Relaxed structures: P4/mmm TiAl(110) on P21/c SrBiO3(010)

6 cells of TiAl(110) on 2 of SrBiO3(010), with [001] along [101]; the film is strained by +4.4% and −0.3% in the plane and −1.8% along its normal. The learned potential PET-MAD placed the film on the substrate, for up to three pairs of terminations. DFT then relaxed up to 6 Å on each side of the interface, with the rest of the substrate held and the rest of the film rigid, and the same atoms of each slab alone.

The interface (36 Al, 32 Bi, 96 O, 32 Sr and 36 Ti atoms), relaxed in r2SCAN+rVV10:
232
Lattice="0 8.4787 0 -11.8733 0 0 0 0 50.4" pbc="T T F"
O -7.275 4.269 7.459
O -1.338 4.269 7.459
O -9.975 3.98 7.748
O -4.038 3.98 7.748
Sr -8.739 6.045 8.246
Sr -2.803 6.045 8.246
Bi -11.715 0.109 8.693
Bi -5.778 0.109 8.693
Bi -11.676 4.249 8.739
Bi -5.739 4.249 8.739
Sr -8.536 2.408 8.795
Sr -2.599 2.408 8.795
O -11.289 6.333 8.938
O -5.352 6.333 8.938
O -7.808 8.331 8.996
O -1.871 8.331 8.996
O -6.155 2.246 9.267
O -0.218 2.246 9.267
O -7.758 4.814 10.104
O -1.822 4.814 10.104
O -11.042 0.131 10.699
O -5.105 0.131 10.699
O -10.779 4.112 10.725
O -4.842 4.112 10.725
O -8.51 2.263 11.4
O -2.574 2.263 11.4
Sr -5.982 6.328 11.458
Sr -0.045 6.328 11.458
Bi -9.026 0.009 11.725
Bi -3.089 0.009 11.725
Bi -8.924 4.298 11.755
Bi -2.987 4.298 11.755
Sr -5.963 2.176 11.901
Sr -0.026 2.176 11.901
O -9.505 6.308 12.083
O -3.569 6.308 12.083
O -7.187 4.677 12.893
O -1.25 4.677 12.893
O -7.043 7.989 13.028
O -1.107 7.989 13.028
O -10.012 3.75 13.479
O -4.075 3.75 13.479
O -10.155 0.437 13.613
O -4.218 0.437 13.613
O -6.553 2.019 14.528
O -0.617 2.019 14.528
Sr -8.827 6.366 14.473
Sr -2.891 6.366 14.473
Bi -5.937 0 14.783
Bi 0 0 14.783
Bi -5.937 4.239 14.783
Bi 0 4.239 14.783
O -11.257 6.46 15.039
O -5.32 6.46 15.039
Sr -8.983 2.113 15.093
Sr -3.046 2.113 15.093
O -7.655 8.042 15.954
O -1.718 8.042 15.954
O -7.798 4.729 16.088
O -1.862 4.729 16.088
O -10.767 0.489 16.539
O -4.83 0.489 16.539
O -10.623 3.802 16.673
O -4.687 3.802 16.673
Sr -6.014 6.352 17.534
Sr -0.078 6.352 17.534
O -8.288 2.22 17.588
O -2.352 2.22 17.588
Bi -8.905 0 17.844
Bi -2.968 0 17.844
Bi -8.905 4.239 17.844
Bi -2.968 4.239 17.844
O -9.522 6.259 18.099
O -3.585 6.259 18.099
Sr -11.796 2.127 18.154
Sr -5.859 2.127 18.154
O -7.187 4.677 19.014
O -1.25 4.677 19.014
O -7.043 7.989 19.148
O -1.107 7.989 19.148
O -10.012 3.75 19.599
O -4.075 3.75 19.599
O -10.155 0.437 19.734
O -4.218 0.437 19.734
O -6.553 2.019 20.649
O -0.617 2.019 20.649
Sr -8.827 6.366 20.594
Sr -2.891 6.366 20.594
Bi -5.937 0 20.904
Bi 0 0 20.904
Bi -5.937 4.239 20.904
Bi 0 4.239 20.904
Sr -8.983 2.113 21.214
Sr -3.046 2.113 21.214
O -11.257 6.46 21.159
O -5.32 6.46 21.159
O -7.655 8.042 22.074
O -1.718 8.042 22.074
O -7.798 4.729 22.209
O -1.862 4.729 22.209
O -10.767 0.489 22.66
O -4.83 0.489 22.66
O -10.623 3.802 22.794
O -4.687 3.802 22.794
O -8.288 2.22 23.709
O -2.352 2.22 23.709
Sr -6.014 6.352 23.654
Sr -0.078 6.352 23.654
Bi -8.905 0 23.964
Bi -2.968 0 23.964
Bi -8.905 4.239 23.964
Bi -2.968 4.239 23.964
O -9.522 6.259 24.22
O -3.585 6.259 24.22
Sr -11.796 2.127 24.274
Sr -5.859 2.127 24.274
O -7.187 4.677 25.135
O -1.25 4.677 25.135
O -7.043 7.989 25.269
O -1.107 7.989 25.269
O -10.012 3.75 25.72
O -4.075 3.75 25.72
O -10.155 0.437 25.854
O -4.218 0.437 25.854
Sr -2.691 6.323 26.685
Sr -8.928 6.199 26.751
O -6.359 2.307 26.886
Bi -5.875 0.005 27.042
Bi -5.832 4.366 26.979
Sr -8.799 2.184 27.059
Bi -11.831 8.314 27.059
Bi -0.107 4.042 27.167
O -0.873 1.799 27.448
Sr -3.195 2.389 27.508
O -11.174 6.024 27.577
O -4.736 6.729 28.077
O -1.853 4.601 28.208
O -8.117 4.461 28.463
O -7.929 7.595 28.761
O -1.855 7.708 28.945
O -5.053 3.941 28.957
O -4.227 0.911 29.142
O -10.856 8.43 29.283
O -11.167 3.606 29.486
O -8.561 1.932 29.592
Sr -6.495 5.873 29.751
Sr -0.267 6.069 29.78
Bi -3.681 7.548 29.823
Sr -0.709 1.512 29.918
Sr -6.071 2.102 29.914
Bi -9.265 3.865 30.216
Bi -9.085 8.44 30.261
Bi -3.065 3.694 31.201
O -10.423 6.27 31.836
O -2.583 0.112 31.94
O -7.698 6.333 31.94
O -11.702 0.338 31.985
O -6.153 0.252 31.961
O -6.614 3.335 32.273
O -1.178 6.323 33.015
Al -9.118 7.008 32.956
Al -1.172 8.123 32.98
Ti -6.914 1.5 33.104
Ti -3.233 1.336 33.172
Ti -7.165 5.127 33.196
Ti -11.23 5.357 33.215
Ti -11.093 1.391 33.331
Al -5.031 3.477 33.313
Ti -3.011 5.592 33.271
Al -5.357 7.689 33.269
Al -1.258 3.283 33.441
Al -9.268 3.346 33.53
Ti -9.075 1.165 35.205
Ti -5.256 1.296 35.239
Ti -5.219 5.587 35.16
Ti -1.283 5.64 35.231
Al -7.217 7.589 35.184
Al -11.081 7.668 35.204
Al -3.285 7.73 35.227
Ti -1.276 1.189 35.268
Al -11.19 3.409 35.341
Al -3.194 3.433 35.287
Ti -9.185 5.511 35.252
Al -7.19 3.372 35.379
Ti -11.13 1.264 37.219
Ti -7.205 1.26 37.247
Ti -3.257 1.279 37.239
Al -9.173 3.395 37.205
Al -5.199 3.424 37.202
Al -1.277 3.42 37.201
Ti -11.168 5.54 37.227
Ti -7.182 5.526 37.236
Ti -3.24 5.568 37.208
Al -9.169 7.622 37.174
Al -5.234 7.648 37.17
Al -1.258 7.657 37.198
Ti -9.174 1.29 39.146
Ti -5.216 1.29 39.146
Ti -1.258 1.29 39.146
Ti -9.174 5.529 39.146
Ti -5.216 5.529 39.146
Ti -1.258 5.529 39.146
Al -11.153 3.409 39.152
Al -7.195 3.409 39.152
Al -3.238 3.409 39.152
Al -11.153 7.648 39.152
Al -7.195 7.648 39.152
Al -3.238 7.648 39.152
Ti -11.151 1.288 41.075
Ti -7.193 1.288 41.075
Ti -3.236 1.288 41.075
Al -9.174 3.409 41.109
Al -5.216 3.409 41.109
Al -1.258 3.409 41.109
Ti -11.151 5.527 41.075
Ti -7.193 5.527 41.075
Ti -3.236 5.527 41.075
Al -9.174 7.648 41.109
Al -5.216 7.648 41.109
Al -1.258 7.648 41.109
Ti -9.175 1.29 42.99
Ti -5.217 1.29 42.99
Ti -1.26 1.29 42.99
Al -11.154 3.407 43.013
Al -7.196 3.407 43.013
Al -3.238 3.407 43.013
Ti -9.175 5.53 42.99
Ti -5.217 5.53 42.99
Ti -1.26 5.53 42.99
Al -11.154 7.647 43.013
Al -7.196 7.647 43.013
Al -3.238 7.647 43.013

The strained slab of P4/mmm TiAl(110) alone (36 Al and 36 Ti atoms), relaxed in r2SCAN+rVV10:
72
Lattice="0 8.4787 0 -11.8733 0 0 0 0 23.04" pbc="T T F"
Ti -11.161 1.297 6.706
Ti -7.203 1.297 6.706
Ti -3.245 1.298 6.706
Al -9.181 3.417 6.694
Al -5.224 3.417 6.694
Al -1.266 3.417 6.694
Ti -11.161 5.537 6.706
Ti -7.203 5.537 6.706
Ti -3.245 5.537 6.706
Al -9.181 7.656 6.694
Al -5.223 7.657 6.694
Al -1.266 7.657 6.694
Ti -9.181 1.298 8.627
Ti -5.223 1.298 8.627
Ti -1.265 1.298 8.627
Al -11.16 3.417 8.566
Al -7.202 3.417 8.566
Al -3.244 3.417 8.566
Ti -9.181 5.537 8.627
Ti -5.223 5.537 8.627
Ti -1.265 5.537 8.627
Al -11.16 7.657 8.566
Al -7.202 7.657 8.566
Al -3.244 7.657 8.566
Al -9.18 3.417 10.549
Al -5.223 3.417 10.549
Al -1.264 3.417 10.549
Al -9.18 7.657 10.549
Al -5.222 7.657 10.549
Al -1.265 7.657 10.549
Ti -11.159 1.298 10.564
Ti -7.201 1.298 10.565
Ti -3.243 1.298 10.564
Ti -11.159 5.537 10.564
Ti -7.201 5.537 10.564
Ti -3.243 5.537 10.564
Ti -9.179 1.298 12.477
Ti -5.222 1.298 12.477
Ti -1.264 1.298 12.477
Al -11.159 3.417 12.483
Al -7.201 3.417 12.483
Al -3.243 3.417 12.483
Ti -9.179 5.538 12.477
Ti -5.222 5.538 12.477
Ti -1.264 5.538 12.477
Al -11.159 7.657 12.483
Al -7.201 7.657 12.483
Al -3.243 7.657 12.483
Ti -11.157 1.296 14.406
Ti -7.199 1.296 14.406
Ti -3.241 1.296 14.406
Al -9.18 3.417 14.441
Al -5.222 3.417 14.441
Al -1.264 3.417 14.441
Ti -11.157 5.536 14.406
Ti -7.199 5.536 14.406
Ti -3.241 5.536 14.406
Al -9.18 7.656 14.441
Al -5.222 7.656 14.441
Al -1.264 7.656 14.441
Ti -9.181 1.299 16.322
Ti -5.223 1.299 16.322
Ti -1.265 1.299 16.322
Al -11.159 3.416 16.345
Al -7.202 3.416 16.345
Al -3.244 3.416 16.345
Ti -9.181 5.538 16.322
Ti -5.223 5.538 16.322
Ti -1.265 5.538 16.322
Al -11.159 7.655 16.345
Al -7.202 7.655 16.345
Al -3.244 7.655 16.345

The interface (36 Al, 32 Bi, 96 O, 32 Sr and 36 Ti atoms), relaxed in r2SCAN+rVV10:
232
Lattice="0 8.4787 0 -11.8733 0 0 0 0 50.4" pbc="T T F"
O -9.677 4.132 7.631
O -3.741 4.132 7.631
O -9.856 0.178 7.705
O -3.92 0.178 7.705
O -6.28 2.022 8.29
O -0.343 2.022 8.29
Sr -8.863 6.359 8.302
Sr -2.926 6.359 8.302
Bi -11.571 4.194 8.379
Bi -5.635 4.194 8.379
Bi -11.622 0.072 8.687
Bi -5.685 0.072 8.687
Sr -8.712 2.161 8.678
Sr -2.775 2.161 8.678
O -11.341 6.455 8.745
O -5.404 6.455 8.745
O -7.577 8.163 9.533
O -1.64 8.163 9.533
O -7.798 4.813 9.922
O -1.861 4.813 9.922
O -10.779 3.921 10.396
O -4.842 3.921 10.396
O -10.885 0.391 10.567
O -4.949 0.391 10.567
Sr -6.049 6.309 11.245
Sr -0.112 6.309 11.245
O -8.387 2.247 11.269
O -2.451 2.247 11.269
Bi -8.932 4.277 11.547
Bi -2.995 4.277 11.547
Bi -8.919 0.021 11.592
Bi -2.982 0.021 11.592
Sr -11.864 2.209 11.889
Sr -5.927 2.209 11.889
O -9.558 6.28 11.853
O -3.622 6.28 11.853
O -7.187 4.677 12.734
O -1.25 4.677 12.734
O -7.043 7.989 12.868
O -1.107 7.989 12.868
O -10.012 3.75 13.319
O -4.075 3.75 13.319
O -10.155 0.437 13.454
O -4.218 0.437 13.454
Sr -8.827 6.366 14.314
Sr -2.891 6.366 14.314
O -6.553 2.019 14.369
O -0.617 2.019 14.369
Bi -5.937 0 14.624
Bi 0 0 14.624
Bi -5.937 4.239 14.624
Bi 0 4.239 14.624
Sr -8.983 2.113 14.934
Sr -3.046 2.113 14.934
O -11.257 6.46 14.879
O -5.32 6.46 14.879
O -7.655 8.042 15.794
O -1.718 8.042 15.794
O -7.798 4.729 15.929
O -1.862 4.729 15.929
O -10.767 0.489 16.38
O -4.83 0.489 16.38
O -10.623 3.802 16.514
O -4.687 3.802 16.514
O -8.288 2.22 17.429
O -2.352 2.22 17.429
Sr -6.014 6.352 17.374
Sr -0.078 6.352 17.374
Bi -8.905 0 17.684
Bi -2.968 0 17.684
Bi -8.905 4.239 17.684
Bi -2.968 4.239 17.684
O -9.522 6.259 17.94
O -3.585 6.259 17.94
Sr -11.796 2.127 17.994
Sr -5.859 2.127 17.994
O -7.187 4.677 18.855
O -1.25 4.677 18.855
O -7.043 7.989 18.989
O -1.107 7.989 18.989
O -10.012 3.75 19.44
O -4.075 3.75 19.44
O -10.155 0.437 19.574
O -4.218 0.437 19.574
Sr -8.827 6.366 20.435
Sr -2.891 6.366 20.435
O -6.553 2.019 20.489
O -0.617 2.019 20.489
Bi -5.937 0 20.745
Bi 0 0 20.745
Bi -5.937 4.239 20.745
Bi 0 4.239 20.745
O -11.257 6.46 21
O -5.32 6.46 21
Sr -8.983 2.113 21.055
Sr -3.046 2.113 21.055
O -7.655 8.042 21.915
O -1.718 8.042 21.915
O -7.798 4.729 22.049
O -1.862 4.729 22.049
O -10.767 0.489 22.5
O -4.83 0.489 22.5
O -10.623 3.802 22.634
O -4.687 3.802 22.634
O -8.288 2.22 23.55
O -2.352 2.22 23.55
Sr -6.014 6.352 23.495
Sr -0.078 6.352 23.495
Bi -8.905 0 23.805
Bi -2.968 0 23.805
Bi -8.905 4.239 23.805
Bi -2.968 4.239 23.805
Sr -11.796 2.127 24.115
Sr -5.859 2.127 24.115
O -9.522 6.259 24.06
O -3.585 6.259 24.06
O -7.187 4.677 24.975
O -1.25 4.677 24.975
O -7.043 7.989 25.11
O -1.107 7.989 25.11
O -10.012 3.75 25.561
O -4.075 3.75 25.561
O -10.155 0.437 25.695
O -4.218 0.437 25.695
Sr -8.725 6.384 26.643
Sr -2.84 6.353 26.591
O -0.508 2.206 26.809
Bi -11.844 4.331 26.843
Bi -5.87 4.273 26.806
Bi -11.835 8.396 26.833
Sr -8.805 2.149 26.871
O -6.428 2.123 26.858
Bi -5.886 8.363 26.931
Sr -2.989 2.132 27.02
O -5.052 6.319 27.39
O -11.011 6.473 27.399
O -7.855 4.569 28.228
O -1.967 4.69 28.282
O -1.97 7.802 28.574
O -4.728 3.678 28.839
O -7.832 7.696 28.769
O -11.085 4.134 29.031
O -4.837 0.37 29.086
O -9.055 2.137 29.305
Sr -11.676 1.875 29.419
O -2.285 2.029 29.438
Sr -6.476 2.062 29.607
Sr -6.082 6.091 29.61
Sr -0.247 6.287 29.667
Bi -9.126 4.151 29.909
Bi -3.007 3.947 29.956
Bi -3.098 0.162 30.103
O -11.011 8.341 30.678
Bi -8.769 7.993 30.754
O -6.811 4.118 31.092
O -6.347 7.134 31.83
O -0.158 2.097 31.904
O -1.22 7.26 31.907
O -11.128 5.397 32.014
O -3.73 6.062 32.03
Ti -11.704 0.198 32.392
Ti -11.175 3.651 32.836
Ti -6.957 3.852 32.826
Al -9.525 6.015 32.931
Ti -6.818 0.007 33.017
Al -1.672 2.088 33.01
Ti -3.27 4.429 33.007
Al -5.213 6.335 33.038
Ti -2.833 7.934 32.967
Al -8.956 1.86 33.091
Al -4.815 1.953 33.061
Al -0.741 5.979 33.074
Ti -9.216 8.221 34.819
Ti -9.128 4.076 34.897
Al -7.155 6.202 34.927
Al -11.068 1.909 35.013
Al -7.044 1.94 35.005
Ti -1.128 4.076 34.965
Ti -5.09 4.165 34.988
Ti -5.023 8.296 35.039
Al -3.156 1.975 35.149
Al -3.089 6.212 35.123
Ti -1.125 8.313 35.065
Al -11.066 6.175 35.171
Al -9.067 1.935 36.898
Ti -7.116 4.061 36.947
Al -9.055 6.179 36.935
Ti -7.133 8.322 36.942
Al -5.119 1.962 36.985
Al -1.148 1.959 36.988
Ti -11.029 4.024 37.011
Ti -3.127 4.106 37.024
Al -5.151 6.197 36.965
Al -1.136 6.184 37.006
Ti -11.025 8.339 37.018
Ti -3.113 8.29 37.044
Al -11.049 1.95 38.926
Al -7.091 1.95 38.926
Al -3.134 1.95 38.926
Ti -9.07 4.07 38.92
Ti -5.112 4.07 38.92
Ti -1.154 4.07 38.92
Al -11.049 6.189 38.926
Al -7.091 6.189 38.926
Al -3.134 6.189 38.926
Ti -9.07 8.309 38.92
Ti -5.112 8.309 38.92
Ti -1.154 8.309 38.92
Ti -11.047 4.068 40.85
Ti -7.089 4.068 40.85
Ti -3.131 4.068 40.85
Ti -11.047 8.308 40.85
Ti -7.089 8.308 40.85
Ti -3.131 8.308 40.85
Al -9.07 1.95 40.884
Al -5.112 1.95 40.884
Al -1.155 1.95 40.884
Al -9.07 6.189 40.884
Al -5.112 6.189 40.884
Al -1.155 6.189 40.884
Al -11.05 1.948 42.788
Al -7.092 1.948 42.788
Al -3.134 1.948 42.788
Ti -9.071 4.071 42.765
Ti -5.113 4.071 42.765
Ti -1.156 4.071 42.765
Al -11.05 6.188 42.788
Al -7.092 6.188 42.788
Al -3.134 6.188 42.788
Ti -9.071 8.31 42.765
Ti -5.114 8.31 42.765
Ti -1.156 8.31 42.765
